Relaxed crystal structures

Na2NiO2 (Cmc21), relaxed in r2SCAN:
{"group": "Cmc2_1", "cell": {"a": 2.805, "b": 10.026, "c": 8.27}, "sites": [["Ni", "4a", 0, 0.1213, 0], ["O", "4a", 0, 0.7203, 0.094], ["O", "4a", 0, 0.5204, 0.9127], ["Na", "4a", 0, 0.1498, 0.3321], ["Na", "4a", 0, 0.3958, 0.1546]]}

Na2NiO2 (Immm), relaxed in r2SCAN:
{"group": "Immm", "cell": {"a": 4.541, "b": 2.827, "c": 9.452}, "sites": [["Ni", "2a", 0, 0, 0], ["O", "4j", 0, 0.5, 0.1311], ["Na", "4i", 0, 0, 0.3228]]}
